Relaxed structures: Fd-3m La2Zr2O7(110) on Pm-3m CsPbCl3(110)

1 cell of La2Zr2O7(110) on 2 of CsPbCl3(110), with [1-10] along [1-10]; the film is strained by +4.3% and +4.3% in the plane and −2.5% along its normal. The learned potential PET-MAD placed the film on the substrate, for up to three pairs of terminations. DFT then relaxed up to 6 Å on each side of the interface, with the rest of the substrate held and the rest of the film rigid, and the same atoms of each slab alone.

The interface (30 Cl, 10 Cs, 20 La, 70 O, 10 Pb and 20 Zr atoms), relaxed in r2SCAN+rVV10:
160
Lattice="0 7.9551 0 -11.2503 0 0 0 0 51.84" pbc="T T F"
Cl -8.445 6.743 6.586
Cl -2.82 6.743 6.586
Pb -8.446 4.307 7.679
Pb -2.821 4.307 7.679
Cl -5.628 4.157 8.112
Cl -0.002 4.157 8.112
Cs -5.63 0.031 8.186
Cs -0.005 0.031 8.186
Cl -8.446 1.853 9.598
Cl -2.82 1.853 9.598
Cl -8.435 5.548 10.063
Cl -2.81 5.548 10.063
Pb -8.438 0 11.741
Cl -5.625 0 11.741
Pb -2.813 0 11.741
Cl 0 0 11.741
Cs -5.625 3.978 11.741
Cs 0 3.978 11.741
Cl -8.438 1.989 13.73
Cl -2.813 1.989 13.73
Cl -8.438 5.966 13.73
Cl -2.813 5.966 13.73
Cs -5.625 0 15.718
Cs 0 0 15.718
Pb -8.438 3.978 15.718
Cl -5.625 3.978 15.718
Pb -2.813 3.978 15.718
Cl 0 3.978 15.718
Cl -8.438 1.989 17.707
Cl -2.813 1.989 17.707
Cl -8.438 5.966 17.707
Cl -2.813 5.966 17.707
Pb -8.438 0 19.696
Cl -5.625 0 19.696
Pb -2.813 0 19.696
Cl 0 0 19.696
Cs -5.625 3.978 19.696
Cs 0 3.978 19.696
Cl -8.042 5.677 21.277
Cl -3.083 2.204 21.426
Cl -3.103 5.863 21.605
Cs -1.387 0.199 23.438
Cs -5.529 7.639 23.391
Cl -10.153 2.395 23.864
Cl -10.058 5.99 23.913
Pb -2.047 3.999 24.235
Pb -8.164 4.215 24.797
Cl -3.817 2.176 25.195
Cl -3.176 6.095 25.458
O -0.955 3.954 26.13
O -0.683 0.786 26.343
Cl -6.871 6.195 26.375
Zr -10.841 2.475 26.553
La -10.456 6.903 26.617
O -9.255 4.12 26.7
O -9.271 1.019 26.871
La -2.336 4.657 28.248
La -2.355 0.562 28.286
O -0.791 6.555 28.292
O -0.224 2.68 28.375
O -3.808 6.631 28.434
Zr -8.071 0.752 28.521
O -7.326 2.671 28.48
Zr -8.063 4.609 28.48
O -9.005 6.634 28.48
O -3.408 2.625 28.564
O -6.477 0.233 29.7
O -6.518 5.054 29.712
O -9.369 4.296 29.937
O -9.347 1.03 29.982
La -5.04 2.655 30.088
Zr -5.007 6.622 30.088
La -10.823 6.551 30.242
Zr -10.851 2.637 30.294
O -0.899 1.019 30.502
O -0.887 4.266 30.531
O -3.744 0.295 30.583
O -3.747 4.965 30.565
La -7.922 0.655 32.058
Zr -2.295 0.655 32.061
O -6.551 2.641 32.059
O -3.183 2.639 32.064
O -9.829 2.651 32.059
La -7.92 4.633 32.059
Zr -2.295 4.633 32.059
O -9.291 6.624 32.059
O -6.019 6.605 32.059
O -1.406 6.623 32.058
O -3.702 0.28 33.599
O -0.886 1.024 33.595
O -0.881 4.262 33.597
O -3.71 5.002 33.593
Zr -10.734 2.644 33.919
La -5.108 2.643 33.916
La -10.734 6.622 33.915
Zr -5.108 6.621 33.918
O -6.504 0.289 34.239
O -9.335 1.022 34.241
O -9.326 4.258 34.24
O -6.513 5.007 34.243
Zr -7.92 0.655 35.776
La -2.295 0.655 35.776
O -7.031 2.645 35.775
O -3.666 2.646 35.776
O -0.394 2.627 35.776
Zr -7.92 4.632 35.777
La -2.297 4.633 35.775
O -8.808 6.617 35.781
O -4.204 6.628 35.776
O -0.925 6.619 35.775
O -6.506 0.285 37.314
O -9.335 1.024 37.31
O -9.327 4.258 37.316
O -6.511 5.002 37.312
Zr -10.733 2.643 37.635
La -5.109 2.644 37.632
La -10.733 6.62 37.633
Zr -5.109 6.622 37.635
O -3.701 0.281 37.956
O -0.888 1.029 37.96
O -0.879 4.266 37.956
O -3.71 4.999 37.958
La -7.922 0.655 39.492
Zr -2.295 0.655 39.494
O -6.551 2.641 39.492
O -3.183 2.639 39.498
O -9.829 2.651 39.492
La -7.92 4.633 39.493
Zr -2.295 4.633 39.492
O -9.291 6.624 39.492
O -6.019 6.605 39.493
O -1.406 6.623 39.492
O -3.667 0.243 41.017
O -0.864 1.012 40.996
O -0.863 4.283 41.005
O -3.708 5.013 40.994
Zr -10.853 2.639 41.237
La -10.846 6.585 41.258
Zr -4.994 6.604 41.532
O -9.383 0.991 41.583
La -5.157 2.716 41.58
O -9.402 4.324 41.585
O -6.473 0.237 41.89
O -6.474 5.037 41.915
O -7.302 2.653 43.038
Zr -8.108 0.753 43.064
O -3.48 2.646 43.081
O -0.401 2.632 43.112
Zr -8.171 4.553 43.108
La -2.316 0.626 43.185
O -3.835 6.62 43.236
O -0.701 6.661 43.232
La -2.241 4.621 43.288
O -8.787 6.632 43.299
O -9.326 1.036 44.683
O -9.357 4.079 44.658
Zr -10.928 2.687 44.914
La -10.557 6.992 44.992
O -0.704 0.853 45.217
O -0.917 4.202 45.251

The strained slab of Fd-3m La2Zr2O7(110) alone (20 La, 70 O and 20 Zr atoms), relaxed in r2SCAN+rVV10:
110
Lattice="0 7.9551 0 -11.2503 0 0 0 0 32" pbc="T T F"
O -0.897 4.211 6.546
O -0.699 0.861 6.58
La -10.567 6.972 6.8
Zr -10.93 2.694 6.862
O -9.3 1.016 7.085
O -9.343 4.074 7.123
La -2.24 4.624 8.512
O -8.846 6.618 8.515
O -0.738 6.64 8.543
La -2.315 0.606 8.607
O -3.788 6.61 8.565
Zr -8.11 0.75 8.722
O -3.485 2.636 8.681
O -0.379 2.631 8.668
Zr -8.179 4.547 8.687
O -7.312 2.643 8.782
O -6.472 0.202 9.871
O -6.47 5.03 9.861
O -9.394 0.971 10.202
La -5.138 2.734 10.221
O -9.409 4.32 10.208
Zr -4.993 6.602 10.253
Zr -10.85 2.627 10.545
La -10.819 6.577 10.499
O -3.679 0.243 10.769
O -0.874 1.007 10.769
O -0.869 4.271 10.765
O -3.719 4.976 10.777
La -7.915 0.645 12.285
Zr -2.288 0.645 12.287
O -9.822 2.641 12.286
O -6.543 2.631 12.285
O -3.176 2.63 12.291
La -7.913 4.623 12.286
Zr -2.288 4.623 12.285
O -9.284 6.614 12.286
O -6.012 6.595 12.286
O -1.399 6.613 12.285
O -3.695 0.271 13.826
O -0.879 1.015 13.822
O -0.874 4.253 13.824
O -3.703 4.992 13.82
Zr -10.727 2.635 14.145
La -5.101 2.633 14.143
La -10.727 6.612 14.142
Zr -5.101 6.611 14.145
O -6.497 0.279 14.466
O -9.328 1.012 14.467
O -9.319 4.249 14.466
O -6.506 4.997 14.47
Zr -7.913 0.646 16.002
La -2.288 0.645 16.003
O -7.024 2.636 16.002
O -3.658 2.637 16.002
O -0.387 2.618 16.003
Zr -7.913 4.623 16.004
La -2.289 4.623 16.002
O -8.801 6.607 16.008
O -4.196 6.619 16.002
O -0.918 6.609 16.002
O -6.499 0.275 17.541
O -9.328 1.015 17.537
O -9.32 4.248 17.542
O -6.504 4.993 17.538
Zr -10.726 2.634 17.862
La -5.102 2.635 17.858
La -10.726 6.611 17.86
Zr -5.102 6.612 17.862
O -3.694 0.271 18.183
O -0.881 1.019 18.186
O -0.872 4.256 18.183
O -3.703 4.99 18.184
La -7.915 0.645 19.718
Zr -2.288 0.645 19.721
O -9.822 2.641 19.719
O -6.543 2.631 19.719
O -3.176 2.63 19.724
La -7.913 4.623 19.719
Zr -2.288 4.623 19.719
O -9.284 6.614 19.719
O -6.012 6.595 19.719
O -1.399 6.613 19.718
O -3.66 0.233 21.244
O -0.857 1.002 21.223
O -0.856 4.273 21.232
O -3.701 5.003 21.221
Zr -10.846 2.629 21.463
La -10.839 6.576 21.484
O -9.376 0.981 21.809
La -5.15 2.706 21.806
O -9.395 4.314 21.811
Zr -4.987 6.594 21.759
O -6.465 0.228 22.117
O -6.467 5.028 22.142
Zr -8.101 0.744 23.291
O -7.295 2.644 23.264
O -3.473 2.637 23.307
O -0.394 2.623 23.338
Zr -8.164 4.544 23.334
La -2.309 0.616 23.412
La -2.234 4.612 23.514
O -8.78 6.623 23.526
O -3.828 6.61 23.462
O -0.694 6.651 23.459
O -9.319 1.027 24.91
O -9.35 4.069 24.884
Zr -10.921 2.678 25.14
La -10.55 6.982 25.219
O -0.696 0.844 25.444
O -0.91 4.193 25.477
